Relaxed structures: Fm-3m Cu(110) on P2/c GdTaO4(001)

6 cells of Cu(110) on 2 of GdTaO4(001), with [1-10] along [100]; the film is strained by +2.0% and +1.8% in the plane and −1.1% along its normal. The learned potential PET-MAD placed the film on the substrate, for up to three pairs of terminations. DFT then relaxed up to 6 Å on each side of the interface, with the rest of the substrate held and the rest of the film rigid, and the same atoms of each slab alone.

The interface (Cu60Gd14O56Ta14), relaxed in r2SCAN+rVV10:
144
Lattice="5.141 0 0 0 10.9234 0 0 0 44.8" pbc="T T F"
O 0.25 2.74 7.107
O 0.25 8.202 7.107
O 3.376 5.14 7.29
O 3.376 10.602 7.29
Gd 1.882 1.294 8.206
Ta 4.482 3.945 8.154
Gd 1.882 6.756 8.206
Ta 4.482 9.406 8.154
O 0.667 5.08 8.903
O 0.667 10.542 8.903
O 3.162 2.975 9.243
O 3.162 8.437 9.243
O 0.49 2.45 9.71
O 0.49 7.911 9.71
O 3.096 0.409 9.973
O 3.096 5.871 9.973
Ta 4.282 1.624 10.798
Gd 1.693 4.163 10.788
Ta 4.282 7.085 10.798
Gd 1.693 9.625 10.788
O 0.291 0.396 11.597
O 0.291 5.858 11.597
O 2.929 2.407 12.013
O 2.929 7.868 12.013
O 0.17 3.023 12.216
O 0.17 8.485 12.216
O 2.782 5.005 12.639
O 2.782 10.467 12.639
Gd 1.393 1.283 13.421
Ta 3.963 3.785 13.421
Gd 1.393 6.745 13.421
Ta 3.963 9.247 13.421
O 0.004 5.005 14.204
O 0.004 10.467 14.204
O 2.629 3.068 14.699
O 2.629 8.53 14.699
O 4.988 2.394 14.788
O 4.988 7.856 14.788
O 2.472 0.457 15.283
O 2.472 5.918 15.283
Ta 3.654 1.676 16.066
Gd 1.083 4.179 16.066
Ta 3.654 7.138 16.066
Gd 1.083 9.64 16.066
O 4.835 0.457 16.849
O 4.835 5.918 16.849
O 2.32 2.394 17.344
O 2.32 7.856 17.344
O 4.678 3.068 17.433
O 4.678 8.53 17.433
O 2.163 5.005 17.928
O 2.163 10.467 17.928
Gd 0.774 1.283 18.711
Ta 3.344 3.785 18.711
Gd 0.774 6.745 18.711
Ta 3.344 9.247 18.711
O 4.526 5.005 19.493
O 4.526 10.467 19.493
O 2.011 3.043 19.938
O 2.009 8.498 19.928
O 4.388 2.397 20.135
O 4.383 7.857 20.14
O 1.876 0.428 20.572
O 1.889 5.879 20.554
Ta 3.053 1.635 21.367
Gd 0.477 4.172 21.361
Ta 3.042 7.091 21.365
Gd 0.479 9.633 21.36
O 4.149 0.372 22.228
O 4.166 5.849 22.246
O 1.734 2.494 22.493
O 1.734 7.964 22.464
O 4.176 2.958 22.861
O 4.199 8.454 22.881
O 1.56 5.148 23.225
O 1.482 10.537 23.284
Ta 2.835 3.947 23.909
Ta 2.857 9.409 23.926
Gd 0.298 1.323 24.093
Gd 0.288 6.764 24.084
O 4.066 4.965 24.86
O 3.911 10.621 24.853
O 1.836 2.88 25.039
O 2.09 8.119 24.996
Cu 4.196 4.038 26.704
Cu 4.158 0.273 26.753
Cu 1.601 3.924 26.762
Cu 1.571 7.619 26.821
Cu 1.574 0.301 26.889
Cu 4.179 7.609 26.876
Cu 0.267 2.134 27.864
Cu 2.91 2.139 27.925
Cu 0.341 5.785 27.899
Cu 2.861 5.775 27.941
Cu 0.299 9.421 27.977
Cu 2.873 9.422 28.014
Cu 4.17 3.97 29.142
Cu 4.162 0.324 29.187
Cu 1.587 3.943 29.167
Cu 1.596 7.598 29.223
Cu 1.6 0.343 29.252
Cu 4.151 7.584 29.252
Cu 0.306 2.152 30.425
Cu 2.882 2.159 30.439
Cu 0.307 5.767 30.436
Cu 2.877 5.761 30.446
Cu 0.308 9.426 30.455
Cu 2.879 9.426 30.476
Cu 1.593 0.327 31.688
Cu 4.165 0.335 31.663
Cu 1.594 3.962 31.662
Cu 4.165 3.955 31.654
Cu 1.594 7.592 31.675
Cu 4.168 7.598 31.687
Cu 0.31 2.141 32.921
Cu 2.88 2.141 32.921
Cu 0.31 5.782 32.921
Cu 2.88 5.782 32.921
Cu 0.31 9.423 32.921
Cu 2.88 9.423 32.921
Cu 1.597 0.32 34.144
Cu 4.167 0.32 34.144
Cu 1.597 3.961 34.144
Cu 4.167 3.961 34.144
Cu 1.597 7.603 34.144
Cu 4.167 7.603 34.144
Cu 0.315 2.141 35.358
Cu 2.886 2.141 35.358
Cu 0.315 5.782 35.358
Cu 2.886 5.782 35.358
Cu 0.315 9.424 35.358
Cu 2.886 9.424 35.358
Cu 1.598 0.318 36.654
Cu 4.169 0.318 36.654
Cu 1.598 3.959 36.654
Cu 4.169 3.959 36.654
Cu 1.598 7.6 36.654
Cu 4.169 7.6 36.654
Cu 0.312 2.138 37.753
Cu 2.882 2.138 37.753
Cu 0.312 5.779 37.753
Cu 2.882 5.779 37.753
Cu 0.312 9.42 37.753
Cu 2.882 9.42 37.753

The strained slab of Fm-3m Cu(110) alone (Cu60), relaxed in r2SCAN+rVV10:
60
Lattice="5.141 0 0 0 10.9234 0 0 0 24" pbc="T T F"
Cu 1.601 0.328 6.523
Cu 4.172 0.328 6.523
Cu 1.601 3.969 6.523
Cu 4.172 3.969 6.523
Cu 1.601 7.61 6.523
Cu 4.172 7.61 6.523
Cu 0.316 2.148 7.611
Cu 2.887 2.148 7.611
Cu 0.316 5.79 7.611
Cu 2.887 5.79 7.611
Cu 0.316 9.431 7.611
Cu 2.887 9.431 7.611
Cu 1.601 0.328 8.915
Cu 4.172 0.328 8.915
Cu 1.601 3.969 8.915
Cu 4.172 3.969 8.915
Cu 1.601 7.611 8.915
Cu 4.172 7.611 8.915
Cu 0.315 2.149 10.137
Cu 2.886 2.149 10.137
Cu 0.315 5.79 10.137
Cu 2.886 5.79 10.137
Cu 0.315 9.431 10.137
Cu 2.886 9.431 10.137
Cu 1.6 0.328 11.373
Cu 4.17 0.328 11.373
Cu 1.6 3.969 11.373
Cu 4.17 3.969 11.373
Cu 1.6 7.611 11.373
Cu 4.17 7.611 11.373
Cu 0.314 2.149 12.617
Cu 2.884 2.149 12.617
Cu 0.314 5.79 12.617
Cu 2.884 5.79 12.617
Cu 0.314 9.431 12.617
Cu 2.884 9.431 12.617
Cu 1.601 0.328 13.839
Cu 4.171 0.328 13.839
Cu 1.601 3.969 13.839
Cu 4.171 3.969 13.839
Cu 1.601 7.611 13.839
Cu 4.171 7.611 13.839
Cu 0.319 2.149 15.054
Cu 2.889 2.149 15.054
Cu 0.319 5.79 15.054
Cu 2.889 5.79 15.054
Cu 0.319 9.431 15.054
Cu 2.889 9.431 15.054
Cu 1.602 0.326 16.35
Cu 4.173 0.326 16.35
Cu 1.602 3.967 16.35
Cu 4.173 3.967 16.35
Cu 1.602 7.608 16.35
Cu 4.173 7.608 16.35
Cu 0.316 2.146 17.449
Cu 2.886 2.146 17.449
Cu 0.316 5.787 17.449
Cu 2.886 5.787 17.449
Cu 0.316 9.428 17.449
Cu 2.886 9.428 17.449
